Relaxed structures: amorphous Al55Y30Si9Hf6 oxide

A learned potential made each cell by melting and quenching, and DFT then relaxed it at 0 K.

A cell of the glass, with its volume free (Al22Hf2O63Si4Y12), relaxed in r2SCAN+rVV10:
103
Lattice="10.7929 0 0 0 10.7929 0 0 0 10.7929" pbc="T T T"
O 3.372 2.788 0.118
O 9.14 3.011 0.211
Y 9.52 5.522 0.154
Al 4.971 2.171 0.297
O 7.294 5.619 0.298
Al 9.815 10.316 0.332
O 0.083 1.091 0.426
Al 2.192 3.985 0.359
O 8.135 10.504 0.576
Al 1.97 7.087 0.798
O 2.838 5.53 1.045
Al 6.651 7.139 1.046
Si 10.343 2.446 1.173
O 0.684 3.621 1.236
O 0.293 6.668 1.187
O 3.579 10.342 1.452
O 4.95 7.065 1.584
O 5.509 1.526 1.828
Y 7.112 3.845 1.83
O 10.155 9.454 1.819
O 8.145 7.657 1.966
Al 8.009 9.497 2.027
Al 4.281 5.531 2.203
O 1.877 8.258 2.174
O 6.182 9.196 2.177
Al 5.15 10.612 2.266
O 9.076 4.92 2.393
Al 0.049 7.952 2.362
O 4.845 3.915 2.518
Si 2.646 9.689 2.607
O 9.856 2.145 2.668
O 6.684 5.795 2.986
Al 8.372 6.361 3.248
Al 5.064 7.994 3.281
O 1.582 10.636 3.289
Al 5.17 2.265 3.482
O 3.81 9.212 3.645
O 8.344 10.354 3.556
O 10.01 7.18 3.7
Y 10.636 4.027 3.757
O 4.177 6.378 3.806
O 5.668 0.359 3.916
O 1.915 4.53 4.032
Y 10.492 0.384 4.064
O 6.623 3.04 4.211
O 3.748 2.044 4.492
O 6 8.478 4.728
Al 7.072 9.993 4.722
Al 2.78 5.856 4.766
O 0.842 2.36 4.879
Y 6.019 5.109 5.011
O 8.157 6.229 5.101
Al 2.522 3.096 5.19
O 1.908 7.173 5.316
Al 9.505 7.765 5.307
O 10.73 9.221 5.35
O 9.449 3.655 5.645
Y 4.282 0.112 5.658
O 3.675 4.569 5.732
O 8.255 8.92 5.78
Y 7.703 2.232 6.068
Al 1.421 8.589 6.106
O 6.759 0.163 6.212
O 9.804 1.082 6.179
O 2.617 9.81 6.449
Al 0.198 2.576 6.625
O 7.125 4.275 6.815
O 9.989 6.973 6.786
Hf 9.029 5.257 6.933
O 5.25 6.271 6.937
Y 6.39 8.091 6.867
O 2.116 2.619 6.959
O 0.238 4.407 7.248
O 4.657 1.464 7.318
Al 3.919 5.251 7.344
Y 9.644 9.978 7.251
O 0.848 8.679 7.823
O 4.95 9.382 7.834
O 2.428 5.929 7.872
O 7.764 1.881 8.341
O 7.644 6.723 8.287
Si 1.202 5.037 8.399
O 7.839 9.314 8.404
Y 6.266 0.265 8.525
O 10.498 2.092 8.515
O 4.45 4.087 8.52
Hf 3.418 2.29 8.617
Y 2.944 9.482 8.63
O 8.819 4.449 8.895
Y 6.511 4.744 9.016
O 2.166 0.681 9.053
Al 8.987 2.733 9.206
Al 0.342 7.799 9.247
O 0.299 6.02 9.324
Si 7.933 7.977 9.335
O 1.72 3.892 9.44
Al 0.551 0.916 9.481
O 10.423 10.203 9.476
O 4.764 1.001 9.824
O 9.44 7.795 9.956
O 1.887 8.071 10.155
O 6.714 8.08 10.362
O 6.251 3.282 10.673

A cell of the glass, with its volume free (Al22Hf3O63Si3Y12), relaxed in r2SCAN+rVV10:
103
Lattice="10.617 0 0 0 10.617 0 0 0 10.617" pbc="T T T"
O 6.47 2.509 0.14
O 0.831 6.669 0.062
O 3.688 0.39 0.166
Y 8.818 2.616 0.253
O 1.505 9.318 0.376
O 0.419 1.344 0.508
O 9.977 4.455 0.488
Al 5.185 1.364 0.725
O 3.867 5.47 0.794
Y 7.571 10.061 0.833
O 7.302 4.84 1.038
O 9.071 7.106 1.009
O 9.746 9.733 1.158
Al 8.922 5.454 1.45
Al 2.625 10.262 1.36
O 4.197 2.542 1.694
Y 5.645 6.25 1.856
Y 0.303 7.953 1.938
O 5.867 0.272 1.981
O 8.682 1.314 1.952
Y 2.341 4.001 2.001
O 3.48 8.857 1.952
Al 10.49 1.04 2.284
O 6.826 8.146 2.415
O 1.595 0.351 2.568
O 0.27 2.932 2.625
O 1.822 6.113 2.604
O 9.679 5.325 3.107
Al 4.617 2.339 3.38
Y 5.008 9.437 3.379
O 6.113 5.209 3.624
O 9.426 8.072 3.563
Si 10.057 3.833 3.68
O 4.09 7.026 3.745
Si 7.841 8.226 3.711
O 3.399 3.608 3.887
Si 2.474 6.835 3.911
O 10.17 0.618 4.05
O 4.108 0.759 4.115
O 6.174 2.431 4.201
O 8.603 3.35 4.239
O 1.516 8.163 4.157
O 7.43 9.69 4.341
Al 6.922 3.976 4.531
Y 8.203 1.142 4.672
Y 1.444 10.543 4.731
O 7.411 7.243 4.926
O 0.483 3.892 4.967
O 2.129 5.798 5.173
Al 2.382 3.815 5.327
Y 10.156 6.797 5.302
Y 5.314 6.336 5.53
O 5.263 8.752 5.567
O 2.357 2.031 5.741
Al 3.919 1.174 5.796
O 6.586 4.559 6.183
O 9.192 5.111 6.399
Hf 7.162 8.959 6.427
O 3.261 10.302 6.428
Al 10.319 3.772 6.604
O 9.152 8.384 6.558
O 7.487 0.301 6.684
O 9.58 2.168 6.673
O 3.408 4.351 6.737
O 0.781 10.044 6.805
O 3.701 7.141 6.907
O 4.958 1.887 6.999
Al 4.115 8.832 7.023
Al 2.301 6.005 7.111
O 0.892 7.217 7.095
O 6.721 7.11 7.406
O 0.97 4.623 7.476
Al 10.606 8.652 7.514
Hf 7.686 5.336 7.716
Al 3.837 2.988 7.783
Al 2.126 0.091 7.86
O 5.562 9.194 8.06
Al 9.904 1.452 8.218
Y 6.745 1.51 8.355
O 2.657 1.815 8.472
O 3.092 9.368 8.679
O 7.584 3.638 8.822
O 0.697 0.542 8.914
O 9.278 6.1 8.933
O 10.486 2.951 9.049
O 2.588 5.858 8.962
Al 6.173 7.618 9.107
O 4.686 3.681 9.203
O 10.2 8.821 9.22
O 8.693 0.895 9.374
Hf 0.431 5.12 9.475
O 6.245 5.839 9.465
Al 4.609 9.816 9.627
Al 1.355 2.125 9.751
O 7.593 8.405 9.8
Al 3.465 4.687 9.917
Al 9.124 7.576 9.922
O 5.97 0.261 9.959
Al 6.382 4.172 10.106
O 4.933 8.146 10.299
O 2.039 3.689 10.379
Y 2.787 7.609 10.427
Al 0.085 10.201 10.351

A cell of the glass, with its volume free (Al22Hf2O63Si4Y12), relaxed in r2SCAN+rVV10:
103
Lattice="10.8027 0 0 0 10.8027 0 0 0 10.8027" pbc="T T T"
Y 4.397 4.053 0.018
O 3.329 10.236 0.069
O 0.456 6.164 0.208
O 7.612 2.287 0.276
Al 2.192 6.299 0.533
O 8.528 5.548 0.669
O 8.896 10.071 0.887
Y 9.589 1.311 1.15
Al 10.153 5.098 1.205
O 5.929 5.887 1.158
O 10.744 3.461 1.34
O 0.961 9.579 1.331
O 5.682 0.59 1.449
O 2.963 7.579 1.411
Y 9.908 8.113 1.376
Al 2.721 9.279 1.391
Al 1.716 3.503 1.47
O 2.662 5.027 1.658
Hf 6.55 2.407 2.118
O 4.911 3.544 2.139
Al 7.377 5.793 2.271
O 7.991 7.486 2.331
O 10.246 5.959 2.724
O 7.701 4.147 2.799
O 8.396 1.849 2.947
O 2.164 2.535 2.852
Y 4.282 6.353 2.917
O 5.334 8.278 3.013
O 2.859 9.875 3.031
O 0.031 0.628 3.23
Al 0.839 9.864 3.232
Y 5.336 10.377 3.309
O 10.574 8.455 3.478
Al 6.997 7.967 3.685
O 5.753 1.69 3.862
O 6.389 6.176 3.859
Al 0.914 1.995 3.969
Al 8.802 3.481 4.032
Y 3.907 2.833 4.307
O 10.467 3.073 4.421
O 7.217 9.621 4.38
Hf 10.186 6.727 4.583
O 2.948 7.39 4.6
Y 8.62 0.648 4.745
Al 2.956 9.129 4.677
O 8.883 5.09 5.026
O 1.353 9.738 5.007
O 3.632 4.87 5.132
O 8.114 7.445 5.155
Al 7.221 5.661 5.345
O 4.259 10.088 5.261
O 1.947 1.727 5.37
O 0.781 5.463 5.363
O 8.331 2.678 5.625
O 6.256 4.122 5.612
Al 2.402 6.059 5.634
O 9.431 9.882 5.934
O 6.857 0.712 6.067
Al 7.865 9.004 6.144
Al 6.648 2.469 6.248
Al 0.234 9.329 6.317
Al 5.231 0.197 6.355
O 4.631 1.993 6.353
O 0.165 7.608 6.496
Y 10.137 3.953 6.668
Al 1.476 1.116 6.947
O 6.641 6.275 6.992
Y 4.89 4.852 7.097
O 6.238 9.307 7.09
O 10.65 1.808 7.259
O 3.096 6.381 7.29
O 1.072 10.285 7.54
O 8.455 8.229 7.67
O 4.466 0.009 7.987
O 6.275 2.585 8.013
O 9.02 5.683 7.95
Si 7.827 6.777 8.001
O 2.443 1.766 8.243
Al 4.373 1.991 8.257
O 0.877 4.507 8.253
Si 5.309 9.457 8.413
O 8.622 0.361 8.475
O 3.792 3.764 8.532
Si 9.714 1.52 8.601
Y 0.069 6.735 8.633
O 4.512 8.084 8.65
O 8.95 2.963 8.734
Si 3.216 7.142 8.734
Al 2.059 3.397 8.915
O 1.912 7.984 9.113
Al 7.295 2.934 9.429
O 7.269 7.135 9.505
O 6.404 4.468 9.704
Y 8.233 9.49 9.683
Y 1.156 10.041 9.744
O 5.972 9.925 9.826
O 10.668 1.121 9.891
O 3.327 6.036 9.944
O 10.239 8.529 9.857
O 4.769 1.875 10.03
O 2.273 3.242 10.645
Al 7.028 5.811 10.588
Al 4.893 0.293 10.735

A cell of the glass, with its volume free (Al22Hf3O63Si3Y12), relaxed in r2SCAN+rVV10:
103
Lattice="10.8141 0 0 0 10.8141 0 0 0 10.8141" pbc="T T T"
O 10.044 5.665 0.011
Al 1.202 1.41 0.41
Al 0.328 4.329 0.367
O 5.315 1.152 0.713
O 3.933 3.32 0.744
O 0.527 10.634 0.695
O 2.177 8.556 1.036
Al 8.556 6.124 1.108
Al 3.864 8.611 1.233
O 7.205 10.152 1.182
O 8.115 4.533 1.509
Y 9.159 9.206 1.487
Y 6.488 3.067 1.598
O 2.782 5.749 1.712
Al 4.497 5.792 1.66
O 2.074 1.545 1.925
O 0.341 4.375 2.121
O 8.541 1.953 2.17
O 4.819 7.446 2.166
Al 3.417 2.608 2.337
O 8.482 7.294 2.414
O 0.138 8.274 2.48
O 3.845 9.824 2.496
O 5.463 4.754 2.661
Y 1.677 10.158 2.705
Y 5.694 10.799 2.672
Al 1.742 5.105 2.886
O 4.85 2.006 3.169
O 9.686 10.567 3.338
Y 9.211 3.995 3.372
Si 8.72 1.058 3.502
O 2.734 3.748 3.569
O 7.075 3.34 3.889
Al 5.131 7.787 3.873
O 6.625 8.75 3.856
Si 0.208 7.696 3.975
O 7.25 0.706 4.137
Si 6.173 4.832 4.18
O 7.637 5.621 4.195
O 1.023 6.229 4.15
Al 7.97 7.393 4.217
O 2.353 0.087 4.726
O 9.481 1.956 4.651
O 5.24 6.2 4.657
O 1.134 8.866 4.667
O 9.653 7.612 4.791
Al 6.319 2.127 5.037
O 4.178 8.564 5.102
Al 3.522 3.766 5.169
O 10.47 4.253 5.226
O 5.288 3.822 5.338
O 5.229 0.763 5.586
Y 10.51 10.737 5.636
Al 2.624 9.202 5.653
Al 3.511 0.844 5.795
Al 1.016 5.179 5.774
O 2.779 5.193 5.79
O 7.277 7.605 5.954
Y 6.538 9.69 6.035
O 3.004 2.455 6.231
O 7.352 2.376 6.522
O 8.529 10.365 6.454
Hf 9.338 3.067 6.565
Y 4.294 6.639 6.726
O 2.321 7.802 6.785
O 8.325 4.806 6.87
O 0.061 1.693 7.014
O 3.098 10.441 7.022
Al 7.793 6.424 7.113
O 0.152 9.515 7.339
O 0.93 4.567 7.476
O 5.002 8.49 7.782
Y 1.72 2.526 8.026
O 6.253 5.917 7.985
Al 1.218 8.352 7.979
Y 6.757 3.654 8.228
O 8.796 7.352 8.214
Y 9.061 9.647 8.415
O 9.063 3.109 8.58
Al 1.637 5.573 8.728
O 3.354 5.833 8.692
O 0.575 6.934 8.821
Hf 3.97 9.816 8.78
O 6.963 9.566 9.028
O 4.985 0.681 9.116
O 4.515 3.323 9.096
O 2.05 9.244 9.265
Y 6.139 7.458 9.622
Al 9.717 6.994 9.673
O 8.851 0.465 9.925
O 2.445 1.47 9.932
Al 9.055 2.202 10.049
O 1.771 4.429 10.095
Al 3.787 4.655 10.063
Hf 6.783 0.291 10.296
Al 4.216 1.944 10.255
O 7.26 2.451 10.29
O 10.228 8.606 10.328
O 4.658 8.925 10.529
O 8.048 7.167 10.637
Al 1.057 9.147 10.71
O 10.691 2.597 10.784
O 5.042 5.71 10.808

A cell of the glass, with its volume free (Al22Hf2O63Si4Y12), relaxed in r2SCAN+rVV10:
103
Lattice="10.6643 0 0 0 10.6643 0 0 0 10.6643" pbc="T T T"
O 6.141 5.903 0.224
O 6.039 3.154 0.337
Al 5.679 7.59 0.258
O 3.52 4.974 0.445
Hf 8.981 7.92 0.396
O 4.535 10.096 0.352
Al 7.258 1.918 0.459
O 7.125 8.528 0.693
Al 2.241 6.256 0.847
O 1.533 10.107 0.945
Y 10.282 3.927 1.136
Al 2.105 1.122 1.338
Hf 5.136 4.499 1.433
O 1.463 2.748 1.474
O 0.808 7.501 1.454
O 9.593 9.399 1.635
O 4.777 7.922 1.757
O 8.929 6.657 2.136
Al 4.176 9.692 2.086
O 7.327 1.402 2.156
O 8.145 4.071 2.312
Al 0.592 9.164 2.345
O 3.329 0.669 2.552
O 2.777 6.123 2.65
Y 7.671 9.793 2.652
Al 10.571 6.685 2.83
O 9.936 2.255 2.918
O 4.288 3.367 2.906
O 0.327 5.011 2.931
O 6.065 5.589 2.911
Al 8.235 2.562 3.146
Al 7.842 5.626 3.112
O 2.651 9.004 3.132
O 5.553 10.144 3.133
O 0.781 0.06 3.183
Al 5.575 7.222 3.191
Y 2.196 4.008 3.551
O 7.091 7.878 3.714
Si 0.157 1.366 3.925
Y 5.2 1.688 3.904
Al 2.885 7.397 3.876
O 10.604 8.113 3.875
Al 2.429 10.639 4.075
O 1.633 1.881 4.422
O 4.514 7.556 4.504
O 7.557 2.3 4.742
O 8.288 5.589 4.812
O 7.859 9.995 4.88
O 3.971 0.174 5.04
O 9.882 0.849 5.097
O 1.979 6.993 5.314
Y 5.681 9.316 5.336
Y 8.616 7.747 5.456
O 2.948 4.392 5.668
O 1.777 9.865 5.744
Al 8.121 0.854 5.797
O 5.077 2.493 5.996
O 10.631 3.415 6.046
Al 0.953 8.255 6.282
Y 8.188 4.016 6.386
Al 3.52 3.02 6.627
Al 2.648 5.937 6.599
Al 3.227 10.526 6.626
O 10.251 7.105 6.666
O 6.6 0.482 6.83
O 6.765 8.074 6.823
Y 0.431 1.092 6.973
O 2.65 1.475 7.011
O 8.919 1.689 7.182
O 4.275 9.241 7.207
O 10.405 9.559 7.205
O 4.115 6.494 7.448
Si 0.298 3.919 7.516
Al 5.841 6.798 7.64
Al 5.627 2.083 7.705
O 1.539 5.012 7.74
O 6.929 5.474 7.663
O 1.894 7.684 7.73
O 9.59 4.611 8.077
O 4.175 3.309 8.245
O 7.105 2.874 8.28
Al 3.519 8.014 8.422
O 0.748 2.754 8.547
Y 6.474 9.771 8.58
O 4.877 0.765 8.744
Y 0.124 6.469 8.74
Si 9.87 9.616 8.732
Al 8.557 1.706 8.928
O 9.987 0.498 9.138
O 8.481 8.857 9.058
O 2.745 9.863 9.13
O 5.323 7.862 9.181
Y 7.48 4.678 9.614
Y 2.541 3.574 9.711
O 0.107 8.612 9.729
Si 3.81 0.274 9.836
O 7.377 0.691 9.883
O 9.082 6.152 10.163
O 2.747 7.517 10.251
Al 1.742 8.961 10.336
O 8.723 2.806 10.434
O 2.969 1.495 10.466
O 1.039 5.21 10.585

A cell of the glass, with its volume free (Al22Hf2O63Si4Y12), relaxed in r2SCAN+rVV10:
103
Lattice="10.7348 0 0 0 10.7348 0 0 0 10.7348" pbc="T T T"
O 2.705 9.393 0.215
O 8.039 9.478 0.332
O 6.782 7.193 0.506
Si 2.433 7.827 0.528
O 10.111 2.544 0.614
O 3.774 6.886 0.556
O 0.049 10.222 0.57
Al 7.122 2.885 0.8
O 7.659 4.568 0.834
O 9.843 7.003 0.831
Al 1.754 0.068 1
O 2.777 3.193 1.221
O 5.656 9.367 1.167
Si 7.077 8.57 1.332
O 3.584 0.62 1.439
O 7.981 1.599 1.618
O 5.544 3.056 1.566
Y 5.376 5.458 1.605
O 0.939 4.872 1.734
Al 4.037 2.238 2
Y 9.518 5.16 1.97
O 1.667 7.658 1.989
Y 10.02 8.906 2.056
Al 9.723 2.08 2.28
Al 4.537 10.127 2.265
O 7.853 8.525 2.748
O 1.43 10.257 2.691
Al 1.84 3.423 2.753
O 3.49 5.475 2.775
O 0.69 2.058 2.906
Al 1.815 5.963 2.907
O 9.469 0.467 3.215
O 9.097 3.425 3.292
O 6.039 6.476 3.34
O 5.406 0.475 3.366
O 3.8 9.021 3.454
O 3.292 2.564 3.621
Al 1.988 8.807 3.631
Y 7.395 1.239 3.814
O 1.33 4.535 4.108
O 9.489 6.032 4.099
O 0.084 8.718 4.118
Hf 0.436 0.524 4.295
O 1.965 7.089 4.387
Y 4.241 6.38 4.578
Y 7.416 7.434 4.714
Al 8.722 4.292 4.861
O 4.936 4.314 5.046
O 7.413 2.966 5.133
O 2.014 10.075 5.152
Al 3.822 2.972 5.251
Y 4.837 10.245 5.276
Hf 0.054 7.151 5.44
O 7.106 10.438 5.448
O 1.034 1.957 5.601
Al 0.976 3.731 5.636
O 7.492 5.419 5.688
O 5.41 8.098 5.798
Al 6.378 4.105 5.972
O 9.83 0.502 6.093
O 4.567 1.588 6.113
O 9.966 3.914 6.065
O 9.048 7.879 6.152
O 2.676 3.853 6.286
Al 8.216 0.145 6.747
Si 1.803 9.637 6.719
O 3.554 6.472 6.764
O 0.767 5.599 6.915
O 0.889 8.356 6.853
O 3.366 9.387 7.148
Al 0.22 1.503 7.226
Al 4.372 7.913 7.215
Al 2.46 5.259 7.298
O 7.282 1.6 7.409
O 5.745 3.623 7.571
O 1.396 0.169 7.679
Al 5.448 1.679 7.687
Al 8.614 8.125 7.802
Al 10.319 4.429 7.862
O 0.744 3.064 8.024
O 8.262 9.819 8.174
O 8.521 4.066 8.268
O 7.05 7.435 8.267
O 5.342 10.715 8.332
O 9.514 1.576 8.487
Si 8.153 2.502 8.474
Al 4.633 3.887 8.911
O 3.139 4.949 8.922
O 9.517 7.167 8.882
O 4.541 7.85 8.938
O 4.236 2.206 8.996
Y 3.186 0.212 9.154
Y 6.359 9.157 9.417
O 10.59 4.984 9.596
Y 7.725 5.849 9.659
Al 4.08 6.345 9.664
O 7.352 2.274 9.872
O 5.418 5.15 9.897
Al 10.694 6.682 10.04
O 1.606 7.211 10.021
O 1.729 1.184 10.336
Y 1.212 3.307 10.389
Y 9.201 0.587 10.482
